Relaxed surfaces of Ni5GaCu6 (P63)

Miller indices refer to the conventional cell with roughly a = 4.3 Å, c = 16.5 Å. A slab's termination, or an adsorbate's site, needn't be the most stable one. Unless it was free, the lattice is the bulk crystal's, which may come from another functional.

A (0001) slab (12 Cu, 2 Ga and 10 Ni atoms, net moment 2 μB), relaxed in RPBE with the first 12 atoms held:
24
Lattice="4.4335 0 0 -2.2167 3.8395 0 0 0 28.8847" pbc="T T F"
Cu 2.953 0.002 11.234
Cu 0.742 1.281 11.234
Cu 2.955 2.557 11.234
Cu -0.729 1.279 13.379
Cu 1.474 2.568 13.379
Cu -0.744 3.832 13.379
Ni 0 0 15.507
Ni 0 2.56 15.505
Ga 2.217 1.28 15.56
Ni 0.725 1.279 17.58
Ni -1.472 2.573 17.58
Ni 0.747 3.828 17.58
Ga 0 2.56 6.951
Ni 0 0 7.147
Ni 2.217 1.28 7.147
Ni -0.731 1.289 9.14
Ni 1.466 2.562 9.14
Ni -0.735 3.828 9.14
Cu 1.48 0.002 19.664
Cu 3.692 1.28 19.664
Cu 1.479 2.557 19.664
Cu 2.955 0.001 21.796
Cu 0.74 1.28 21.796
Cu 2.955 2.559 21.796

A (0001) slab with H added as an adsorbate (36 Cu, 6 Ga, 1 H and 30 Ni atoms, net moment 1.9 μB), relaxed in RPBE with the first 54 atoms held:
73
Lattice="0 7.679 0 -6.6502 3.8395 0 0 0 28.8847" pbc="T T F"
Cu -1.478 2.559 5.839
Cu -3.695 3.84 5.839
Cu -5.91 5.119 5.839
Cu -1.477 5.119 5.839
Cu -3.695 6.398 5.839
Cu -5.912 7.68 5.839
Cu -1.478 7.68 5.839
Cu -3.694 8.959 5.839
Cu -5.912 10.238 5.839
Cu -0.742 1.28 7.97
Cu -2.955 2.557 7.97
Cu -5.17 3.842 7.97
Cu -0.737 3.842 7.97
Cu -2.959 5.12 7.97
Cu -5.171 6.396 7.97
Cu -0.738 6.396 7.97
Cu -2.954 7.681 7.97
Cu -5.175 8.959 7.97
Ni -1.472 2.573 10.055
Ni -3.686 3.828 10.055
Ni -5.926 5.118 10.055
Ni -1.492 5.118 10.055
Ni -3.689 6.412 10.055
Ni -5.903 7.667 10.055
Ni -1.47 7.667 10.055
Ni -3.709 8.958 10.055
Ni -5.905 10.252 10.055
Ni 0 0 12.128
Ga -2.217 1.28 12.075
Ni -4.433 2.56 12.129
Ni 0 2.56 12.129
Ni -2.217 3.84 12.128
Ga -4.433 5.119 12.075
Ga 0 5.119 12.075
Ni -2.217 6.399 12.129
Ni -4.433 7.679 12.128
Cu -0.729 1.279 14.255
Cu -2.96 2.568 14.255
Cu -5.178 3.832 14.255
Cu -0.744 3.832 14.255
Cu -2.946 5.118 14.255
Cu -5.176 6.408 14.255
Cu -0.743 6.408 14.255
Cu -2.961 7.671 14.255
Cu -5.163 8.958 14.255
Cu -1.478 2.557 16.401
Cu -3.697 3.841 16.401
Cu -5.909 5.121 16.401
Cu -1.475 5.121 16.401
Cu -3.695 6.396 16.401
Cu -5.914 7.681 16.401
Cu -1.48 7.681 16.401
Cu -3.692 8.96 16.401
Cu -5.912 10.236 16.401
Ni -0.738 1.288 18.495
Ni -2.962 2.563 18.488
Ni -5.168 3.834 18.491
Ni -0.743 3.829 18.494
Ni -2.94 5.117 18.514
Ni -5.174 6.402 18.485
Ni -0.753 6.402 18.491
Ni -2.943 7.681 18.514
Ni -5.164 8.962 18.491
Ni -4.449 5.127 20.489
Ni -0.01 5.123 20.483
Ni -4.449 7.672 20.488
Ni -0.01 7.676 20.481
Ni -2.237 1.304 20.555
Ni -2.238 3.817 20.551
Ga -6.635 6.4 20.642
Ga -4.478 10.238 20.647
Ga -2.226 6.4 20.686
H -2.154 2.566 21.606

A (0001) slab with H added as an adsorbate (36 Cu, 6 Ga, 1 H and 30 Ni atoms, net moment 2.4 μB), relaxed in RPBE with the first 54 atoms held:
73
Lattice="0 7.679 0 -6.6502 3.8395 0 0 0 28.8847" pbc="T T F"
Ga -4.433 2.56 5.701
Ga 0 2.56 5.701
Ga -2.217 6.399 5.701
Ni 0 0 5.897
Ni -2.217 1.28 5.897
Ni -2.217 3.84 5.897
Ni -4.433 5.119 5.897
Ni 0 5.119 5.897
Ni -4.433 7.679 5.897
Ni -0.731 1.289 7.89
Ni -2.968 2.562 7.89
Ni -5.169 3.828 7.89
Ni -0.735 3.828 7.89
Ni -2.948 5.128 7.89
Ni -5.184 6.402 7.89
Ni -0.751 6.402 7.89
Ni -2.952 7.668 7.89
Ni -5.164 8.968 7.89
Cu -1.478 2.557 9.984
Cu -3.697 3.841 9.984
Cu -5.909 5.121 9.984
Cu -1.475 5.121 9.984
Cu -3.695 6.396 9.984
Cu -5.914 7.681 9.984
Cu -1.48 7.681 9.984
Cu -3.692 8.96 9.984
Cu -5.912 10.236 9.984
Cu -0.729 1.279 12.129
Cu -2.96 2.568 12.129
Cu -5.178 3.832 12.129
Cu -0.744 3.832 12.129
Cu -2.946 5.118 12.129
Cu -5.176 6.408 12.129
Cu -0.743 6.408 12.129
Cu -2.961 7.671 12.129
Cu -5.163 8.958 12.129
Ni 0 0 14.257
Ga -2.217 1.28 14.31
Ni -4.433 2.56 14.255
Ni 0 2.56 14.255
Ni -2.217 3.84 14.257
Ga -4.433 5.119 14.31
Ga 0 5.119 14.31
Ni -2.217 6.399 14.255
Ni -4.433 7.679 14.257
Ni -1.472 2.573 16.33
Ni -3.686 3.828 16.33
Ni -5.926 5.118 16.33
Ni -1.492 5.118 16.33
Ni -3.689 6.412 16.33
Ni -5.903 7.667 16.33
Ni -1.47 7.667 16.33
Ni -3.709 8.958 16.33
Ni -5.905 10.252 16.33
Cu -0.726 1.281 18.427
Cu -2.963 2.57 18.427
Cu -5.171 3.842 18.408
Cu -0.738 3.84 18.411
Cu -2.959 5.12 18.408
Cu -5.171 6.396 18.408
Cu -0.739 6.398 18.411
Cu -2.961 7.668 18.427
Cu -5.173 8.96 18.411
Cu -1.479 2.558 20.538
Cu -1.463 5.119 20.536
Cu -5.919 7.692 20.536
Cu -1.479 7.681 20.538
Cu -3.693 8.959 20.538
Cu -5.919 10.226 20.536
Cu -3.695 3.84 20.603
Cu -5.911 5.12 20.603
Cu -3.694 6.398 20.603
H -4.433 5.119 21.551

A (0001) slab with H added as an adsorbate (36 Cu, 6 Ga, 1 H and 30 Ni atoms, net moment 2.4 μB), relaxed in RPBE with the first 54 atoms held:
73
Lattice="0 7.679 0 -6.6502 3.8395 0 0 0 28.8847" pbc="T T F"
Ga -4.433 2.56 5.701
Ga 0 2.56 5.701
Ga -2.217 6.399 5.701
Ni 0 0 5.897
Ni -2.217 1.28 5.897
Ni -2.217 3.84 5.897
Ni -4.433 5.119 5.897
Ni 0 5.119 5.897
Ni -4.433 7.679 5.897
Ni -0.731 1.289 7.89
Ni -2.968 2.562 7.89
Ni -5.169 3.828 7.89
Ni -0.735 3.828 7.89
Ni -2.948 5.128 7.89
Ni -5.184 6.402 7.89
Ni -0.751 6.402 7.89
Ni -2.952 7.668 7.89
Ni -5.164 8.968 7.89
Cu -1.478 2.557 9.984
Cu -3.697 3.841 9.984
Cu -5.909 5.121 9.984
Cu -1.475 5.121 9.984
Cu -3.695 6.396 9.984
Cu -5.914 7.681 9.984
Cu -1.48 7.681 9.984
Cu -3.692 8.96 9.984
Cu -5.912 10.236 9.984
Cu -0.729 1.279 12.129
Cu -2.96 2.568 12.129
Cu -5.178 3.832 12.129
Cu -0.744 3.832 12.129
Cu -2.946 5.118 12.129
Cu -5.176 6.408 12.129
Cu -0.743 6.408 12.129
Cu -2.961 7.671 12.129
Cu -5.163 8.958 12.129
Ni 0 0 14.257
Ga -2.217 1.28 14.31
Ni -4.433 2.56 14.255
Ni 0 2.56 14.255
Ni -2.217 3.84 14.257
Ga -4.433 5.119 14.31
Ga 0 5.119 14.31
Ni -2.217 6.399 14.255
Ni -4.433 7.679 14.257
Ni -1.472 2.573 16.33
Ni -3.686 3.828 16.33
Ni -5.926 5.118 16.33
Ni -1.492 5.118 16.33
Ni -3.689 6.412 16.33
Ni -5.903 7.667 16.33
Ni -1.47 7.667 16.33
Ni -3.709 8.958 16.33
Ni -5.905 10.252 16.33
Cu -0.745 1.279 18.384
Cu -2.947 2.553 18.425
Cu -5.182 3.849 18.427
Cu -0.743 3.83 18.424
Cu -2.961 5.118 18.409
Cu -5.183 6.387 18.426
Cu -0.744 6.405 18.423
Cu -2.947 7.682 18.425
Cu -5.178 8.958 18.403
Cu -3.701 3.843 20.538
Cu -1.484 5.117 20.535
Cu -3.701 6.391 20.537
Cu -5.909 7.691 20.541
Cu -3.716 8.956 20.539
Cu -5.909 10.222 20.541
Cu -1.48 2.553 20.601
Cu -5.925 5.117 20.611
Cu -1.48 7.681 20.601
H -0.766 1.276 21.567
